Relaxed structures from a DFT study of Mo on Si's site at the Si core of the basal 90° Shockley partial in SiC (P63mc)

They can include metastable forms and reference structures, such as a clean host or a free molecule. Learned potentials proposed many of the starting structures, and made any amorphous part.

The defect in the dipole's cell (C448MoSi447), relaxed in r2SCAN:
896
Lattice="19.5527 -20.1928 -1.5565 17.7566 20.1928 1.5522 0 0 12.3107" pbc="T T T"
Si 8.972 -2.385 -0.185
C 8.888 -5.502 -0.063
C 17.578 -17.961 -0.017
Si 19.37 -17.34 -0.011
C 19.456 -15.448 -0.012
Si 15.95 -14.778 -0.013
Si 21.244 -14.825 -0.012
C 15.978 -12.891 -0.012
C 21.284 -12.923 -0.014
Si 14.212 -12.262 -0.012
Si 19.514 -12.287 -0.012
Si 24.852 -12.315 -0.02
C 14.207 -10.391 -0.012
C 19.52 -10.395 -0.011
C 24.864 -10.405 -0.014
Si 12.43 -9.784 -0.015
Si 17.743 -9.762 -0.011
Si 23.082 -9.761 -0.011
Si 28.432 -9.768 -0.015
C 12.411 -7.911 -0.019
C 17.72 -7.87 -0.01
C 23.073 -7.851 -0.008
C 28.44 -7.84 -0.008
Si 8.882 -7.351 -0.036
Si 14.171 -7.278 -0.012
Si 19.489 -7.24 -0.008
Si 24.854 -7.209 -0.007
Si 30.231 -7.212 -0.017
C 14.129 -5.402 -0.008
C 19.435 -5.351 -0.006
C 24.825 -5.299 -0.001
C 30.254 -5.294 -0.02
Si 10.643 -4.885 -0.019
Si 5.406 -4.812 -0.022
Si 15.874 -4.746 -0.005
Si 21.2 -4.708 -0.006
Si 32.072 -4.687 -0.012
Si 26.614 -4.645 0.024
C 10.651 -3.054 -0.009
C 5.487 -2.926 -0.019
C 15.774 -2.855 0.003
C 21.087 -2.813 -0.006
C 32.144 -2.779 -0.016
Si 13.989 -2.252 0.004
Si 3.786 -2.239 0.01
Si 19.269 -2.198 -0.001
Si 24.657 -2.12 0.019
Si 30.347 -2.103 -0.027
C 13.786 -0.365 0.029
C 19.063 -0.313 0.003
C 24.308 -0.252 -0.016
C 36.003 -0.301 -0.007
C 26.558 -2.711 0.078
C 4.051 -0.346 0.07
Si 5.93 0.242 0.122
Si 11.992 0.229 0.072
Mo 27.521 0.385 0.33
Si 9.405 0.204 1.202
C 8.069 -3.027 1.362
Si 25.21 0.52 1.438
C 8.969 2.094 1.413
C 20.23 -17.98 1.531
C 22.12 -15.468 1.528
C 16.809 -15.426 1.525
Si 23.92 -14.854 1.521
Si 18.587 -14.805 1.526
C 13.329 -12.871 1.526
C 18.625 -12.91 1.526
C 23.953 -12.943 1.521
Si 16.86 -12.274 1.527
Si 22.178 -12.299 1.525
C 11.55 -10.403 1.526
C 16.861 -10.392 1.527
C 22.189 -10.399 1.527
C 27.539 -10.415 1.523
Si 9.773 -9.804 1.522
Si 15.086 -9.769 1.527
Si 20.408 -9.763 1.528
Si 25.758 -9.763 1.526
C 9.764 -7.939 1.51
C 15.063 -7.887 1.526
C 20.389 -7.863 1.53
C 25.758 -7.843 1.531
Si 11.528 -7.321 1.525
Si 16.824 -7.253 1.529
Si 22.164 -7.231 1.531
Si 27.544 -7.201 1.536
C 6.254 -5.455 1.515
C 11.507 -5.461 1.529
C 16.772 -5.368 1.533
C 22.116 -5.336 1.534
Si 8.027 -4.876 1.457
Si 13.241 -4.784 1.53
Si 18.526 -4.725 1.534
Si 23.889 -4.686 1.537
Si 29.375 -4.667 1.533
C 2.884 -2.871 1.54
C 13.167 -2.894 1.543
C 18.413 -2.833 1.537
C 23.778 -2.789 1.539
C 29.421 -2.766 1.531
Si 6.37 -2.358 1.526
Si 11.395 -2.31 1.526
Si 16.611 -2.216 1.543
Si 21.943 -2.179 1.537
Si 33.101 -2.168 1.524
C 1.34 -0.317 1.549
C 21.71 -0.296 1.535
C 33.348 -0.275 1.498
Si 19.906 0.327 1.543
Si 35.154 0.34 1.523
Si 29.899 0.522 1.45
C 3.352 2.193 1.55
C 19.734 2.22 1.544
C 30.111 2.377 1.545
Si 5.181 2.794 1.543
Si 10.754 2.756 1.515
Si 16.158 2.821 1.547
Si 21.479 2.863 1.543
Si 31.88 2.935 1.538
C 5.249 4.694 1.535
C 10.689 4.658 1.531
C 16.071 4.712 1.543
C 21.402 4.748 1.546
C 31.937 4.811 1.538
Si 7.057 5.304 1.508
Si 12.471 5.314 1.54
Si 17.842 5.355 1.544
Si 28.431 5.469 1.544
C 7.077 7.225 1.527
C 12.445 7.225 1.541
C 17.8 7.25 1.543
C 23.122 7.281 1.547
C 28.429 7.332 1.541
Si 10.655 7.85 1.538
Si 16.014 7.87 1.543
Si 21.345 7.886 1.544
Si 26.653 7.919 1.547
C 10.658 9.768 1.542
C 16.007 9.765 1.544
C 21.329 9.765 1.542
C 26.644 9.78 1.537
Si 14.229 10.402 1.544
Si 19.558 10.396 1.543
Si 24.867 10.385 1.539
C 14.248 12.31 1.547
C 19.57 12.287 1.544
C 24.865 12.252 1.534
Si 16.037 12.931 1.546
Si 21.346 12.899 1.541
C 16.09 14.826 1.549
C 21.386 14.781 1.542
Si 17.887 15.45 1.549
C 27.546 -5.281 1.551
Si 27.581 -2.213 1.647
C 11.155 -0.42 1.593
C 16.395 -0.33 1.56
Si 3.149 0.302 1.566
Si 14.573 0.285 1.584
C 14.386 2.178 1.551
C 24.934 2.365 1.558
Si 26.68 2.961 1.581
C 26.678 4.838 1.575
Si 23.155 5.4 1.551
C 17.997 17.347 1.554
Si 16.248 17.996 1.551
C 6.743 -0.523 1.758
C 27.904 -0.42 2.002
C 8.275 -0.527 2.471
Si 8.806 -2.357 2.905
Si 8.881 -7.338 3.045
C 8.877 -5.478 3.019
Si 10.616 -4.829 3.049
C 24.434 -0.245 3.009
C 30.738 -0.216 2.965
Si 32.524 0.376 3.028
Si 7.942 2.717 2.971
C 7.955 4.639 3.026
C 17.572 -17.961 3.062
Si 19.365 -17.34 3.067
C 19.453 -15.448 3.066
Si 15.953 -14.775 3.065
Si 21.242 -14.824 3.065
C 15.979 -12.891 3.065
C 21.282 -12.922 3.064
Si 14.211 -12.27 3.067
Si 19.512 -12.287 3.066
Si 24.854 -12.317 3.058
C 14.208 -10.398 3.066
C 19.52 -10.396 3.067
C 24.865 -10.406 3.064
Si 12.433 -9.789 3.063
Si 17.742 -9.763 3.067
Si 23.081 -9.764 3.067
Si 28.432 -9.768 3.065
C 12.418 -7.922 3.059
C 17.719 -7.871 3.069
C 23.069 -7.856 3.07
C 28.439 -7.84 3.075
Si 14.173 -7.279 3.063
Si 19.488 -7.242 3.07
Si 24.849 -7.217 3.071
Si 30.231 -7.211 3.076
C 14.132 -5.403 3.065
C 19.433 -5.352 3.073
C 24.815 -5.315 3.075
C 30.254 -5.293 3.084
Si 5.406 -4.818 3.064
Si 15.873 -4.744 3.072
Si 21.198 -4.711 3.073
Si 26.599 -4.665 3.096
Si 32.075 -4.69 3.073
C 5.492 -2.94 3.072
C 10.573 -2.934 3.057
C 15.77 -2.851 3.08
C 21.081 -2.818 3.074
C 26.527 -2.761 3.119
C 32.155 -2.787 3.074
Si 3.781 -2.248 3.079
Si 13.98 -2.246 3.086
Si 19.265 -2.2 3.077
Si 24.67 -2.135 3.059
Si 30.373 -2.098 3.055
C 3.969 -0.35 3.109
C 13.701 -0.364 3.141
C 19.053 -0.315 3.074
C 35.994 -0.3 3.071
Si 5.763 0.239 3.146
Si 0.499 0.322 3.091
Si 17.252 0.312 3.087
Si 22.574 0.356 3.051
C 6.068 2.129 3.067
C 11.664 2.12 3.086
C 17.075 2.205 3.083
C 22.366 2.244 3.083
C 32.709 2.267 3.069
Si 2.486 2.829 3.091
Si 13.456 2.782 3.09
Si 18.831 2.843 3.08
Si 24.086 2.921 3.099
Si 34.486 2.876 3.073
Si 29.287 3.021 3.092
C 13.379 4.68 3.081
C 18.745 4.73 3.081
C 24.039 4.796 3.099
C 29.305 4.867 3.083
Si 9.76 5.276 3.065
Si 15.16 5.335 3.083
Si 20.505 5.373 3.083
Si 25.791 5.442 3.101
Si 31.076 5.45 3.079
C 9.759 7.204 3.075
C 15.123 7.238 3.082
C 20.465 7.262 3.082
C 25.773 7.311 3.089
Si 7.978 7.857 3.07
Si 13.334 7.859 3.082
Si 18.685 7.878 3.082
Si 23.997 7.903 3.084
Si 29.312 7.927 3.081
C 13.332 9.766 3.083
C 18.672 9.765 3.082
C 23.984 9.77 3.079
Si 11.553 10.416 3.082
Si 16.898 10.399 3.082
Si 22.211 10.39 3.08
C 11.566 12.34 3.085
C 16.916 12.298 3.084
C 22.215 12.271 3.08
Si 18.698 12.918 3.083
Si 23.989 12.869 3.073
Si 13.362 12.953 3.084
C 18.749 14.809 3.086
C 13.403 14.856 3.086
Si 20.535 15.427 3.084
Si 15.214 15.47 3.086
C 15.315 17.37 3.087
Si 18.906 17.98 3.093
Si 11.822 0.22 3.188
C 27.549 2.361 3.15
Si 27.869 0.56 3.581
Si 8.338 0.213 4.293
C 8.055 -3.006 4.496
Si 29.973 0.551 4.494
C 8.796 2.08 4.502
C 20.228 -17.979 4.604
Si 22.036 -17.361 4.609
C 22.119 -15.466 4.602
C 16.806 -15.431 4.604
Si 23.919 -14.853 4.596
Si 18.585 -14.808 4.605
C 13.324 -12.883 4.605
C 18.624 -12.912 4.605
C 23.953 -12.943 4.597
Si 16.858 -12.277 4.606
Si 22.178 -12.299 4.603
C 11.551 -10.405 4.602
C 16.86 -10.394 4.606
C 22.189 -10.399 4.606
C 27.538 -10.417 4.6
Si 9.773 -9.805 4.597
Si 15.085 -9.769 4.604
Si 20.408 -9.762 4.606
Si 25.759 -9.763 4.604
C 9.765 -7.942 4.583
C 15.062 -7.886 4.604
C 20.39 -7.862 4.608
C 25.757 -7.841 4.61
Si 11.528 -7.319 4.589
Si 16.823 -7.253 4.607
Si 22.166 -7.228 4.609
Si 27.543 -7.195 4.618
C 6.255 -5.461 4.597
C 11.506 -5.455 4.582
C 16.771 -5.368 4.61
C 22.12 -5.331 4.612
C 27.531 -5.267 4.634
Si 8.018 -4.867 4.556
Si 13.247 -4.795 4.604
Si 18.525 -4.725 4.612
Si 23.896 -4.679 4.613
Si 29.331 -4.612 4.609
C 2.885 -2.865 4.62
C 13.181 -2.915 4.614
C 18.412 -2.833 4.616
C 23.799 -2.775 4.611
C 29.322 -2.631 4.604
Si 11.414 -2.363 4.627
Si 6.373 -2.299 4.608
Si 16.612 -2.215 4.619
Si 21.947 -2.175 4.61
Si 33.111 -2.17 4.602
C 1.353 -0.317 4.639
C 16.409 -0.33 4.625
C 21.701 -0.294 4.583
C 33.332 -0.275 4.586
Si 14.598 0.287 4.641
Si 19.899 0.327 4.604
Si 35.144 0.341 4.606
Si 25.108 0.38 4.619
C 3.366 2.187 4.633
C 14.401 2.18 4.624
C 19.726 2.22 4.618
C 24.964 2.281 4.637
C 30.148 2.4 4.619
Si 10.685 2.683 4.599
Si 5.201 2.78 4.627
Si 16.165 2.824 4.622
Si 21.469 2.863 4.618
Si 31.896 2.947 4.614
C 10.656 4.617 4.61
C 5.256 4.684 4.615
C 16.075 4.714 4.62
C 21.398 4.749 4.621
C 26.668 4.834 4.646
C 31.944 4.817 4.616
Si 7.064 5.29 4.588
Si 12.454 5.294 4.617
Si 17.844 5.356 4.621
Si 23.146 5.414 4.624
Si 28.428 5.456 4.629
C 7.08 7.217 4.604
C 12.437 7.214 4.618
C 17.801 7.251 4.621
C 23.117 7.289 4.622
C 28.427 7.323 4.622
Si 10.653 7.851 4.615
Si 16.015 7.87 4.62
Si 21.341 7.889 4.621
Si 26.652 7.918 4.624
C 10.658 9.768 4.619
C 16.007 9.766 4.621
C 21.327 9.767 4.62
C 26.644 9.778 4.615
Si 14.229 10.404 4.62
Si 19.557 10.396 4.621
Si 24.868 10.386 4.616
C 14.249 12.312 4.622
C 19.569 12.287 4.622
C 24.866 12.256 4.611
Si 16.038 12.932 4.622
Si 21.345 12.898 4.619
C 16.09 14.827 4.624
C 21.385 14.779 4.621
Si 17.887 15.452 4.625
C 17.996 17.351 4.63
Si 16.244 17.997 4.627
Si 27.363 -2.085 4.683
C 6.592 -0.404 4.687
Si 3.175 0.297 4.665
Si 26.673 2.974 4.673
C 11.025 -0.533 4.837
C 26.862 -0.254 4.863
C 9.482 -0.554 5.513
Si 8.973 -2.385 5.97
C 17.579 -17.963 6.138
Si 19.37 -17.341 6.144
C 19.456 -15.449 6.143
Si 15.941 -14.79 6.142
Si 21.244 -14.825 6.143
C 15.971 -12.9 6.143
C 21.284 -12.923 6.142
Si 14.207 -12.269 6.142
Si 19.513 -12.287 6.143
Si 24.853 -12.315 6.136
C 14.206 -10.396 6.142
C 19.52 -10.396 6.144
C 24.864 -10.405 6.142
Si 12.43 -9.784 6.14
Si 17.743 -9.763 6.144
Si 23.082 -9.761 6.144
Si 28.433 -9.771 6.14
C 12.411 -7.911 6.136
C 17.719 -7.87 6.145
C 23.073 -7.85 6.148
C 28.442 -7.845 6.148
Si 8.882 -7.351 6.12
Si 14.171 -7.278 6.143
Si 19.488 -7.241 6.147
Si 24.855 -7.207 6.149
Si 30.232 -7.212 6.138
C 8.888 -5.502 6.092
C 14.129 -5.401 6.147
C 30.257 -5.294 6.133
Si 10.643 -4.885 6.136
Si 5.406 -4.812 6.134
Si 32.076 -4.691 6.142
C 10.651 -3.054 6.147
C 5.487 -2.926 6.136
C 32.157 -2.785 6.135
Si 30.37 -2.111 6.123
C 24.228 -0.266 6.122
C 35.995 -0.301 6.143
C 30.656 -0.219 6.077
Si 22.487 0.349 6.139
Si 32.497 0.375 6.121
C 11.691 2.121 6.142
Si 7.953 2.72 6.09
C 7.958 4.642 6.125
Si 9.76 5.279 6.145
Si 7.978 7.857 6.147
C 19.434 -5.351 6.15
C 24.824 -5.296 6.156
Si 15.874 -4.745 6.15
Si 21.198 -4.708 6.15
Si 26.614 -4.635 6.192
C 15.774 -2.854 6.158
C 21.083 -2.812 6.15
Si 13.989 -2.252 6.16
Si 3.786 -2.239 6.165
Si 19.265 -2.197 6.154
Si 24.636 -2.123 6.178
C 13.787 -0.365 6.184
C 4.051 -0.347 6.225
C 19.059 -0.312 6.155
Si 11.993 0.229 6.227
Si 0.49 0.323 6.163
Si 17.245 0.312 6.168
C 6.098 2.138 6.183
C 17.072 2.204 6.164
C 22.348 2.245 6.155
C 27.515 2.349 6.225
C 32.7 2.261 6.151
Si 13.469 2.794 6.154
Si 18.83 2.84 6.16
Si 24.067 2.935 6.156
Si 34.482 2.872 6.155
Si 29.268 2.952 6.173
C 13.385 4.687 6.156
C 18.744 4.728 6.16
C 24.03 4.803 6.158
C 29.295 4.825 6.166
Si 15.163 5.338 6.158
Si 20.505 5.372 6.161
Si 25.784 5.444 6.177
Si 31.065 5.431 6.157
C 9.76 7.207 6.152
C 15.126 7.239 6.158
C 20.465 7.261 6.16
C 25.771 7.312 6.164
Si 13.336 7.858 6.156
Si 18.685 7.878 6.16
Si 23.995 7.903 6.161
Si 29.311 7.926 6.158
C 13.334 9.764 6.158
C 18.672 9.765 6.16
C 23.983 9.771 6.156
Si 11.555 10.41 6.158
Si 16.898 10.399 6.16
Si 22.211 10.39 6.158
C 11.572 12.328 6.162
C 16.916 12.299 6.161
C 22.215 12.27 6.157
Si 13.365 12.949 6.162
Si 18.697 12.919 6.161
Si 23.989 12.866 6.152
C 18.749 14.81 6.163
C 13.41 14.851 6.163
Si 20.535 15.43 6.162
Si 15.217 15.469 6.164
C 15.321 17.369 6.165
Si 18.907 17.98 6.173
C 26.557 -2.704 6.255
Si 5.93 0.242 6.277
Si 27.155 0.535 6.555
Si 9.406 0.204 7.357
C 8.069 -3.027 7.517
Si 8.027 -4.876 7.612
Si 25.067 0.536 7.58
C 8.969 2.094 7.568
C 20.231 -17.98 7.686
C 22.12 -15.468 7.683
C 16.809 -15.429 7.679
Si 23.92 -14.854 7.677
Si 18.586 -14.806 7.68
C 13.328 -12.875 7.681
C 18.624 -12.91 7.681
C 23.953 -12.943 7.677
Si 16.859 -12.277 7.68
Si 22.179 -12.298 7.68
C 11.55 -10.403 7.679
C 16.861 -10.394 7.681
C 22.19 -10.398 7.683
C 27.539 -10.416 7.678
Si 9.772 -9.803 7.678
Si 15.085 -9.77 7.68
Si 20.408 -9.762 7.683
Si 25.759 -9.762 7.681
C 9.764 -7.939 7.666
C 15.063 -7.888 7.68
C 20.389 -7.863 7.686
C 25.76 -7.841 7.686
Si 11.529 -7.321 7.68
Si 16.824 -7.253 7.684
Si 22.165 -7.229 7.687
Si 27.549 -7.202 7.689
C 6.254 -5.455 7.67
C 11.508 -5.461 7.684
C 16.772 -5.368 7.688
C 22.115 -5.334 7.69
C 27.557 -5.287 7.7
Si 13.241 -4.784 7.685
Si 18.526 -4.724 7.69
Si 23.888 -4.682 7.693
Si 29.382 -4.665 7.687
C 2.883 -2.871 7.695
C 13.167 -2.894 7.698
C 18.413 -2.831 7.694
C 23.77 -2.788 7.7
C 29.453 -2.767 7.685
Si 6.37 -2.358 7.681
Si 11.395 -2.309 7.682
Si 16.611 -2.215 7.7
Si 21.936 -2.176 7.694
Si 33.11 -2.173 7.68
C 11.156 -0.42 7.748
C 1.337 -0.317 7.703
C 16.398 -0.329 7.717
C 21.688 -0.294 7.693
C 33.351 -0.278 7.656
Si 3.147 0.301 7.721
Si 14.574 0.286 7.74
Si 19.895 0.328 7.7
Si 35.155 0.339 7.678
Si 29.931 0.397 7.668
C 3.351 2.192 7.705
C 14.386 2.178 7.707
C 19.728 2.22 7.7
C 30.086 2.291 7.707
C 24.909 2.39 7.709
Si 5.181 2.794 7.699
Si 10.754 2.756 7.671
Si 16.158 2.821 7.703
Si 21.472 2.865 7.698
Si 31.86 2.9 7.694
C 5.249 4.694 7.69
C 10.69 4.658 7.686
C 16.071 4.712 7.699
C 21.399 4.749 7.701
C 31.923 4.785 7.695
C 26.667 4.851 7.724
Si 7.057 5.304 7.664
Si 12.472 5.314 7.695
Si 17.842 5.354 7.699
Si 23.149 5.405 7.706
Si 28.427 5.464 7.7
C 7.077 7.225 7.682
C 12.445 7.224 7.696
C 17.8 7.25 7.699
C 23.12 7.284 7.701
C 28.427 7.328 7.696
Si 10.656 7.85 7.693
Si 16.015 7.869 7.699
Si 21.343 7.887 7.699
Si 26.652 7.92 7.701
C 10.659 9.767 7.697
C 16.007 9.765 7.699
C 21.328 9.766 7.697
C 26.644 9.78 7.692
Si 14.229 10.402 7.698
Si 19.557 10.396 7.698
Si 24.867 10.385 7.694
C 14.249 12.31 7.7
C 19.57 12.288 7.699
C 24.865 12.252 7.69
Si 16.037 12.931 7.7
Si 21.345 12.899 7.697
C 16.09 14.826 7.702
C 21.386 14.781 7.697
Si 17.886 15.451 7.703
C 17.996 17.348 7.708
Si 16.246 17.996 7.704
Si 27.658 -2.11 7.758
Si 26.66 2.996 7.752
C 6.743 -0.523 7.913
C 28.176 -0.251 7.87
C 8.275 -0.527 8.626
Si 8.806 -2.357 9.06
Si 7.942 2.717 9.127
C 17.575 -17.961 9.217
Si 19.367 -17.34 9.222
C 19.454 -15.447 9.22
Si 15.955 -14.774 9.218
Si 21.242 -14.823 9.22
C 15.981 -12.89 9.22
C 21.283 -12.922 9.219
Si 14.213 -12.265 9.22
Si 19.512 -12.286 9.22
Si 24.855 -12.317 9.213
C 14.209 -10.394 9.219
C 19.52 -10.395 9.222
C 24.865 -10.405 9.22
Si 12.433 -9.788 9.218
Si 17.742 -9.763 9.221
Si 23.083 -9.761 9.222
Si 28.433 -9.768 9.22
C 12.418 -7.921 9.214
C 17.719 -7.871 9.223
C 23.073 -7.851 9.225
C 28.441 -7.841 9.229
Si 8.881 -7.338 9.2
Si 14.173 -7.279 9.218
Si 19.488 -7.241 9.225
Si 24.855 -7.209 9.225
Si 30.233 -7.213 9.23
C 8.876 -5.478 9.175
C 14.132 -5.403 9.22
C 19.434 -5.351 9.229
C 24.827 -5.301 9.227
C 30.26 -5.296 9.238
Si 5.406 -4.818 9.219
Si 10.616 -4.829 9.205
Si 15.873 -4.743 9.227
Si 21.198 -4.709 9.23
Si 32.083 -4.697 9.228
Si 26.617 -4.643 9.223
C 5.492 -2.94 9.227
C 10.573 -2.935 9.212
C 15.771 -2.851 9.236
C 21.082 -2.816 9.234
C 32.175 -2.799 9.232
C 26.568 -2.727 9.218
Si 3.78 -2.248 9.235
Si 13.98 -2.246 9.242
Si 19.266 -2.198 9.235
Si 24.683 -2.124 9.205
Si 30.404 -2.115 9.224
C 19.056 -0.314 9.238
C 35.995 -0.301 9.228
C 24.391 -0.239 9.166
C 30.797 -0.242 9.176
Si 0.5 0.322 9.246
Si 17.254 0.312 9.247
Si 22.553 0.358 9.211
Si 32.552 0.367 9.208
C 6.067 2.129 9.222
C 11.665 2.12 9.242
C 17.076 2.205 9.24
C 22.356 2.246 9.239
C 32.712 2.261 9.227
Si 2.487 2.829 9.246
Si 13.456 2.782 9.246
Si 18.831 2.843 9.238
Si 34.487 2.875 9.228
Si 29.278 3.005 9.241
C 7.955 4.639 9.181
C 13.38 4.68 9.236
C 18.745 4.73 9.238
C 29.303 4.857 9.233
Si 9.76 5.276 9.22
Si 15.16 5.334 9.239
Si 20.505 5.373 9.24
Si 31.073 5.444 9.234
C 9.759 7.204 9.23
C 15.124 7.238 9.238
C 20.465 7.262 9.239
C 25.771 7.317 9.242
Si 7.978 7.857 9.225
Si 13.335 7.859 9.237
Si 18.685 7.878 9.238
Si 23.994 7.905 9.24
Si 29.312 7.928 9.234
C 13.332 9.766 9.238
C 18.672 9.765 9.237
C 23.983 9.772 9.235
Si 11.553 10.415 9.236
Si 16.898 10.399 9.238
Si 22.211 10.391 9.236
C 11.567 12.339 9.24
C 16.916 12.298 9.239
C 22.215 12.271 9.235
Si 18.697 12.918 9.239
Si 23.989 12.869 9.228
Si 13.364 12.95 9.239
C 18.749 14.809 9.241
C 13.407 14.851 9.239
Si 20.535 15.428 9.239
Si 15.217 15.468 9.241
C 15.321 17.367 9.242
Si 18.904 17.979 9.248
C 3.968 -0.351 9.264
C 13.702 -0.364 9.297
Si 5.763 0.239 9.3
Si 11.822 0.22 9.343
C 27.528 2.377 9.291
Si 24.072 2.934 9.259
C 24.033 4.805 9.255
Si 25.784 5.452 9.258
Si 27.849 0.556 9.549
Si 8.338 0.213 10.448
Si 29.956 0.558 10.644
C 9.765 -7.941 10.739
Si 11.527 -7.319 10.744
C 11.506 -5.455 10.737
Si 8.018 -4.867 10.711
C 8.055 -3.006 10.651
C 8.796 2.08 10.658
Si 7.064 5.29 10.743
C 20.229 -17.978 10.76
Si 22.036 -17.36 10.765
C 22.119 -15.466 10.758
C 16.809 -15.427 10.758
Si 23.919 -14.852 10.752
Si 18.587 -14.806 10.76
C 13.333 -12.866 10.759
C 18.625 -12.91 10.76
C 23.953 -12.942 10.752
Si 16.861 -12.273 10.76
Si 22.178 -12.298 10.757
C 11.551 -10.402 10.757
C 16.861 -10.391 10.761
C 22.19 -10.398 10.76
C 27.538 -10.416 10.755
Si 9.773 -9.804 10.753
Si 15.085 -9.767 10.759
Si 20.409 -9.761 10.761
Si 25.759 -9.761 10.759
C 15.062 -7.885 10.759
C 20.391 -7.861 10.763
C 25.758 -7.839 10.764
Si 16.823 -7.252 10.762
Si 22.168 -7.226 10.764
Si 27.543 -7.192 10.767
C 6.255 -5.461 10.752
C 16.771 -5.368 10.766
C 22.124 -5.328 10.767
C 27.533 -5.261 10.777
Si 13.247 -4.795 10.759
Si 18.525 -4.725 10.768
Si 23.902 -4.674 10.766
Si 29.336 -4.616 10.761
C 2.886 -2.865 10.776
C 13.181 -2.915 10.769
C 18.412 -2.833 10.772
C 23.814 -2.769 10.764
C 29.332 -2.642 10.752
Si 11.414 -2.363 10.782
Si 6.373 -2.299 10.763
Si 16.612 -2.216 10.775
Si 21.957 -2.175 10.766
Si 33.116 -2.171 10.765
Si 27.382 -2.099 10.802
C 6.591 -0.403 10.842
C 1.354 -0.317 10.795
C 16.409 -0.33 10.783
C 21.719 -0.293 10.756
C 26.849 -0.307 10.792
C 33.354 -0.277 10.759
Si 3.176 0.297 10.821
Si 14.599 0.287 10.798
Si 19.907 0.328 10.769
Si 35.155 0.341 10.769
Si 25.126 0.394 10.758
C 3.366 2.187 10.789
C 14.401 2.181 10.78
C 19.729 2.219 10.777
C 24.962 2.289 10.782
C 30.149 2.403 10.768
Si 10.685 2.683 10.754
Si 5.201 2.78 10.782
Si 16.166 2.824 10.778
Si 21.472 2.863 10.779
Si 31.897 2.948 10.766
Si 26.672 2.985 10.823
C 10.656 4.617 10.766
C 5.256 4.684 10.77
C 16.075 4.714 10.776
C 21.4 4.749 10.779
C 26.669 4.847 10.793
C 31.947 4.82 10.77
Si 12.454 5.294 10.772
Si 17.844 5.356 10.777
Si 23.148 5.414 10.786
Si 28.431 5.465 10.78
C 7.08 7.217 10.76
C 12.437 7.214 10.773
C 17.801 7.251 10.777
C 23.118 7.289 10.781
C 28.428 7.33 10.773
Si 10.653 7.851 10.77
Si 16.016 7.87 10.776
Si 21.342 7.889 10.778
Si 26.652 7.919 10.78
C 10.658 9.768 10.774
C 16.007 9.765 10.776
C 21.327 9.767 10.775
C 26.643 9.779 10.77
Si 14.229 10.404 10.776
Si 19.557 10.396 10.776
Si 24.868 10.387 10.772
C 14.249 12.312 10.778
C 19.569 12.287 10.777
C 24.865 12.257 10.767
Si 16.038 12.931 10.778
Si 21.344 12.898 10.775
C 16.09 14.826 10.78
C 21.385 14.779 10.776
Si 17.887 15.452 10.781
C 17.997 17.35 10.787
Si 16.245 17.996 10.784
C 11.025 -0.533 10.992
C 9.482 -0.554 11.668
C 30.646 -0.211 12.23
Si 7.953 2.72 12.246
Si 0.494 0.323 12.321
Si 17.247 0.311 12.325
Si 22.533 0.354 12.306
Si 32.5 0.383 12.278
C 6.098 2.138 12.338
C 11.691 2.121 12.298
C 17.074 2.204 12.32
C 22.361 2.245 12.314
C 32.703 2.269 12.306
Si 13.468 2.794 12.309
Si 18.832 2.84 12.318
Si 24.086 2.924 12.317
Si 34.485 2.876 12.309
Si 29.285 3.011 12.31
C 7.958 4.642 12.281
C 13.384 4.687 12.312
C 18.745 4.728 12.317
C 24.039 4.796 12.317
C 29.316 4.871 12.314
Si 9.76 5.28 12.3
Si 15.163 5.338 12.313
Si 20.506 5.371 12.318
Si 25.794 5.439 12.337
Si 31.079 5.455 12.31
C 9.759 7.207 12.308
C 15.125 7.24 12.314
C 20.465 7.261 12.317
C 25.774 7.309 12.322
Si 7.978 7.857 12.302
Si 13.336 7.858 12.311
Si 18.685 7.878 12.316
Si 23.998 7.902 12.318
Si 29.314 7.929 12.312
C 13.334 9.764 12.314
C 18.672 9.765 12.315
C 23.984 9.77 12.312
Si 11.555 10.41 12.314
Si 16.898 10.399 12.316
Si 22.212 10.39 12.314
C 11.572 12.328 12.318
C 16.916 12.299 12.317
C 22.215 12.27 12.313
Si 13.366 12.948 12.319
Si 18.697 12.919 12.316
Si 23.989 12.866 12.307
C 13.411 14.849 12.323
C 18.749 14.81 12.319
Si 20.535 15.43 12.318
Si 15.219 15.468 12.321
C 15.324 17.367 12.324
Si 18.907 17.98 12.329
C 27.55 2.44 12.357
